Relaxed structures: Fm-3m PrH2(110) on Pmc21 InGaN2(100) [wurtzite (11-20)]

3 cells of PrH2(110) on 2 of InGaN2(100), with [001] along [001]; the film is strained by −0.5% and −1.7% in the plane and +0.8% along its normal. The learned potential PET-MAD placed the film on the substrate, for up to three pairs of terminations. DFT then relaxed up to 6 Å on each side of the interface, with the rest of the substrate held and the rest of the film rigid, and the same atoms of each slab alone.

The interface (28 Ga, 36 H, 28 In, 56 N and 18 Pr atoms), relaxed in r2SCAN+rVV10:
166
Lattice="5.4497 0 0 0 11.697 0 0 0 48" pbc="T T F"
N 1.891 2.066 6.984
N 4.616 3.784 6.98
N 1.891 7.915 6.984
N 4.616 9.632 6.98
Ga 0.09 2.215 7.307
Ga 2.816 3.635 7.306
Ga 0.09 8.063 7.307
Ga 2.816 9.484 7.306
In 2.705 0.974 8.619
In 5.43 4.876 8.617
In 2.705 6.823 8.619
In 5.43 10.724 8.617
N 4.872 1.088 8.724
N 2.149 4.763 8.724
N 4.872 6.936 8.724
N 2.149 10.611 8.724
N 1.956 2.067 10.346
N 4.682 3.783 10.344
N 1.956 7.915 10.346
N 4.682 9.631 10.344
Ga 0.01 2.002 10.397
Ga 2.736 3.847 10.396
Ga 0.01 7.85 10.397
Ga 2.736 9.695 10.396
In 2.726 1.012 12.031
N 4.896 1.078 12.031
In 0.001 4.837 12.031
N 2.172 4.771 12.031
In 2.726 6.86 12.031
N 4.896 6.926 12.031
N 2.172 10.619 12.031
In 0.001 10.685 12.031
Ga 0.007 1.987 13.702
N 1.951 2.085 13.702
N 4.676 3.763 13.702
Ga 2.732 3.862 13.702
Ga 0.007 7.835 13.702
N 1.951 7.934 13.702
N 4.676 9.612 13.702
Ga 2.732 9.71 13.702
In 2.726 1.012 15.373
N 4.896 1.078 15.373
In 0.001 4.837 15.373
N 2.172 4.771 15.373
In 2.726 6.86 15.373
N 4.896 6.926 15.373
N 2.172 10.619 15.373
In 0.001 10.685 15.373
Ga 0.007 1.987 17.043
N 1.951 2.085 17.043
N 4.676 3.763 17.043
Ga 2.732 3.862 17.043
Ga 0.007 7.835 17.043
N 1.951 7.934 17.043
N 4.676 9.612 17.043
Ga 2.732 9.71 17.043
In 2.726 1.012 18.714
N 4.896 1.078 18.714
In 0.001 4.837 18.714
N 2.172 4.771 18.714
In 2.726 6.86 18.714
N 4.896 6.926 18.714
N 2.172 10.619 18.714
In 0.001 10.685 18.714
Ga 0.007 1.987 20.384
N 1.951 2.085 20.384
N 4.676 3.763 20.384
Ga 2.732 3.862 20.384
Ga 0.007 7.835 20.384
N 1.951 7.934 20.384
N 4.676 9.612 20.384
Ga 2.732 9.71 20.384
In 2.726 1.012 22.055
N 4.896 1.078 22.055
In 0.001 4.837 22.055
N 2.172 4.771 22.055
In 2.726 6.86 22.055
N 4.896 6.926 22.055
N 2.172 10.619 22.055
In 0.001 10.685 22.055
Ga 0.007 1.987 23.725
N 1.951 2.085 23.725
N 4.676 3.763 23.725
Ga 2.732 3.862 23.725
Ga 0.007 7.835 23.725
N 1.951 7.934 23.725
N 4.676 9.612 23.725
Ga 2.732 9.71 23.725
In 2.73 6.828 25.34
In 2.728 1.028 25.384
N 4.899 1.064 25.389
N 2.182 4.747 25.393
In 0.008 4.834 25.401
N 4.889 6.927 25.384
N 2.178 10.641 25.369
In 5.449 10.656 25.459
N 1.889 7.991 26.937
Ga 2.757 9.726 27.012
Ga 5.42 1.955 27.085
N 1.926 2.106 27.085
N 4.716 3.753 27.094
Ga 2.78 3.882 27.093
Ga 5.403 7.828 27.102
N 4.703 9.632 27.197
In 2.691 6.913 28.475
In 2.675 0.822 28.569
In 0.209 4.812 28.683
N 2.312 4.842 28.712
N 4.826 6.802 28.692
N 2.222 10.481 28.685
N 4.804 1.163 28.755
In 0.102 10.682 29.049
H 2.056 1.187 30.408
H 2.221 7.59 30.378
H 5.321 4.196 30.596
Pr 3.254 9.736 30.811
Pr 4.066 2.193 30.903
Pr 3.759 5.91 31.025
H 2.66 3.911 31.339
H 4.619 8.007 31.326
H 4.04 0.124 31.905
H 2.414 2.028 32.842
Pr 0.864 0.121 32.899
H 5.165 2.149 32.922
H 5.106 5.96 32.915
H 2.314 6.073 32.875
Pr 0.841 7.987 32.91
H 2.247 9.93 32.886
H 4.937 9.894 32.871
Pr 1.084 4.05 32.981
H 2.285 0.183 34.815
H 5.038 0.154 34.818
Pr 3.688 2.143 34.914
H 2.334 4.071 34.916
H 5.06 4.079 34.887
Pr 3.682 6.024 34.897
H 2.286 7.963 34.857
H 5.043 7.978 34.871
Pr 3.649 9.898 34.902
Pr 0.951 0.173 36.82
H 2.347 2.124 36.832
H 4.996 2.124 36.831
Pr 0.951 4.072 36.82
H 2.347 6.023 36.832
H 4.996 6.023 36.831
Pr 0.951 7.971 36.82
H 2.347 9.922 36.832
H 4.996 9.922 36.831
H 2.289 0.176 38.854
H 5.055 0.173 38.855
Pr 3.675 2.123 38.881
H 2.289 4.075 38.854
H 5.055 4.072 38.855
Pr 3.675 6.021 38.881
H 2.289 7.974 38.854
H 5.055 7.971 38.855
Pr 3.675 9.921 38.881
Pr 0.949 0.17 40.697
Pr 0.949 4.069 40.697
Pr 0.949 7.968 40.697
H 2.274 2.117 40.928
H 5.069 2.116 40.945
H 2.274 6.016 40.928
H 5.069 6.015 40.945
H 2.274 9.915 40.928
H 5.069 9.914 40.945

The strained slab of Fm-3m PrH2(110) alone (36 H and 18 Pr atoms), relaxed in r2SCAN+rVV10:
54
Lattice="5.4497 0 0 0 11.697 0 0 0 24" pbc="T T F"
H 2.37 0.257 7.06
H 5.012 0.257 7.061
H 2.37 4.156 7.06
H 5.012 4.156 7.061
H 2.37 8.055 7.06
H 5.012 8.055 7.061
Pr 3.691 2.207 7.273
Pr 3.691 6.106 7.273
Pr 3.691 10.005 7.273
Pr 0.966 0.258 9.043
Pr 0.966 4.157 9.043
Pr 0.966 8.056 9.043
H 2.322 2.207 9.058
H 5.059 2.207 9.058
H 2.323 6.106 9.058
H 5.059 6.106 9.058
H 2.323 10.005 9.058
H 5.059 10.005 9.058
H 2.308 0.258 11.054
H 5.075 0.258 11.054
Pr 3.691 2.208 11.053
H 2.308 4.157 11.054
H 5.075 4.157 11.054
Pr 3.691 6.107 11.053
H 2.308 8.056 11.054
H 5.075 8.056 11.054
Pr 3.691 10.006 11.053
Pr 0.968 0.258 13.005
H 2.365 2.208 13.017
H 5.013 2.208 13.016
Pr 0.968 4.157 13.005
H 2.365 6.107 13.017
H 5.013 6.107 13.016
Pr 0.968 8.056 13.005
H 2.365 10.006 13.017
H 5.013 10.006 13.016
H 2.306 0.26 15.039
H 5.073 0.258 15.04
H 2.306 4.159 15.039
H 5.073 4.157 15.04
H 2.306 8.058 15.039
H 5.073 8.056 15.04
Pr 3.692 2.207 15.066
Pr 3.692 6.106 15.066
Pr 3.692 10.005 15.066
Pr 0.967 0.254 16.882
Pr 0.967 4.153 16.882
Pr 0.967 8.052 16.882
H 2.291 2.201 17.113
H 5.086 2.201 17.13
H 2.291 6.1 17.113
H 5.086 6.1 17.13
H 2.291 9.999 17.113
H 5.086 9.999 17.13

The interface (28 Ga, 36 H, 28 In, 56 N and 18 Pr atoms), relaxed in r2SCAN+rVV10:
166
Lattice="5.4497 0 0 0 11.697 0 0 0 48" pbc="T T F"
N 4.89 1.085 6.92
N 2.165 4.765 6.921
N 4.89 6.934 6.92
N 2.165 10.613 6.921
In 2.839 0.889 7.029
In 0.112 4.96 7.026
In 2.839 6.738 7.029
In 0.112 10.808 7.026
Ga 0.002 1.978 8.538
N 1.946 2.096 8.53
N 4.671 3.754 8.529
Ga 2.727 3.872 8.538
Ga 0.002 7.827 8.538
N 1.946 7.945 8.53
N 4.671 9.603 8.529
Ga 2.727 9.72 8.538
In 2.729 1.014 10.237
N 4.904 1.08 10.237
In 0.004 4.834 10.237
N 2.178 4.769 10.238
In 2.729 6.862 10.237
N 4.904 6.928 10.237
N 2.178 10.617 10.238
In 0.004 10.683 10.237
Ga 0.007 1.987 11.898
N 1.951 2.085 11.898
N 4.676 3.763 11.898
Ga 2.732 3.862 11.898
Ga 0.007 7.835 11.898
N 1.951 7.934 11.898
N 4.676 9.612 11.898
Ga 2.732 9.71 11.898
In 2.726 1.012 13.568
N 4.896 1.078 13.568
In 0.001 4.837 13.568
N 2.172 4.771 13.568
In 2.726 6.86 13.568
N 4.896 6.926 13.568
N 2.172 10.619 13.568
In 0.001 10.685 13.568
Ga 0.007 1.987 15.239
N 1.951 2.085 15.239
N 4.676 3.763 15.239
Ga 2.732 3.862 15.239
Ga 0.007 7.835 15.239
N 1.951 7.934 15.239
N 4.676 9.612 15.239
Ga 2.732 9.71 15.239
In 2.726 1.012 16.909
N 4.896 1.078 16.909
In 0.001 4.837 16.909
N 2.172 4.771 16.909
In 2.726 6.86 16.909
N 4.896 6.926 16.909
N 2.172 10.619 16.909
In 0.001 10.685 16.909
Ga 0.007 1.987 18.58
N 1.951 2.085 18.58
N 4.676 3.763 18.58
Ga 2.732 3.862 18.58
Ga 0.007 7.835 18.58
N 1.951 7.934 18.58
N 4.676 9.612 18.58
Ga 2.732 9.71 18.58
In 2.726 1.012 20.25
N 4.896 1.078 20.25
In 0.001 4.837 20.25
N 2.172 4.771 20.25
In 2.726 6.86 20.25
N 4.896 6.926 20.25
N 2.172 10.619 20.25
In 0.001 10.685 20.25
Ga 0.007 1.987 21.921
N 1.951 2.085 21.921
N 4.676 3.763 21.921
Ga 2.732 3.862 21.921
Ga 0.007 7.835 21.921
N 1.951 7.934 21.921
N 4.676 9.612 21.921
Ga 2.732 9.71 21.921
In 2.726 1.012 23.592
N 4.896 1.078 23.592
In 0.001 4.837 23.592
N 2.172 4.771 23.592
In 2.726 6.86 23.592
N 4.896 6.926 23.592
N 2.172 10.619 23.592
In 0.001 10.685 23.592
Ga 0.01 1.996 25.202
Ga 0.019 7.88 25.159
N 1.952 2.067 25.302
N 4.683 3.758 25.259
Ga 2.738 3.856 25.263
N 1.96 7.935 25.294
Ga 2.736 9.722 25.27
N 4.693 9.654 25.313
N 4.83 6.885 26.751
N 4.827 1.101 26.877
N 2.201 4.743 26.92
In 0.042 4.858 26.906
N 2.18 10.642 26.947
In 2.687 6.821 27.018
In 0 10.746 27.034
In 2.672 1.058 27.07
Ga 0.049 8.017 28.05
Ga 0.052 2.239 28.242
Ga 2.795 9.661 28.529
N 4.737 3.884 28.641
N 1.83 7.968 28.635
N 4.692 9.551 28.709
N 1.816 1.969 28.824
Ga 2.796 3.998 28.797
H 2.26 10.427 30.005
Pr 0.55 4.581 30.684
H 4.837 6.737 30.755
Pr 1.139 0.805 30.899
Pr 0.83 8.586 30.879
H 4.995 2.472 31.03
H 1.798 6.542 31.338
H 5.281 10.626 31.294
H 1.863 2.82 31.51
H 2.269 8.652 32.789
H 2.322 0.728 32.899
H 5.092 0.825 32.882
Pr 3.606 2.721 32.941
H 2.23 4.657 32.918
H 4.983 4.683 32.872
Pr 3.529 6.602 32.857
H 4.977 8.513 32.876
Pr 3.737 10.547 32.974
H 4.964 6.632 34.831
Pr 0.92 0.757 34.921
H 2.253 2.739 34.892
H 5.011 2.721 34.884
Pr 0.895 4.692 34.901
H 2.263 6.628 34.857
Pr 0.906 8.584 34.895
H 2.284 10.511 34.887
H 4.993 10.523 34.888
H 2.228 0.776 36.838
H 5.029 0.776 36.839
Pr 3.633 2.725 36.827
H 2.228 4.675 36.838
H 5.029 4.675 36.839
Pr 3.633 6.624 36.827
H 2.228 8.574 36.838
H 5.029 8.574 36.839
Pr 3.633 10.523 36.827
Pr 0.907 0.775 38.888
H 2.287 2.725 38.862
H 4.971 2.727 38.861
Pr 0.907 4.674 38.888
H 2.287 6.624 38.862
H 4.971 6.626 38.861
Pr 0.907 8.573 38.888
H 2.287 10.523 38.862
H 4.971 10.525 38.861
Pr 3.631 2.721 40.704
Pr 3.631 6.62 40.704
Pr 3.631 10.519 40.704
H 4.956 0.769 40.935
H 4.956 4.668 40.935
H 4.956 8.567 40.935
H 2.301 0.769 40.952
H 2.301 4.668 40.952
H 2.301 8.567 40.952
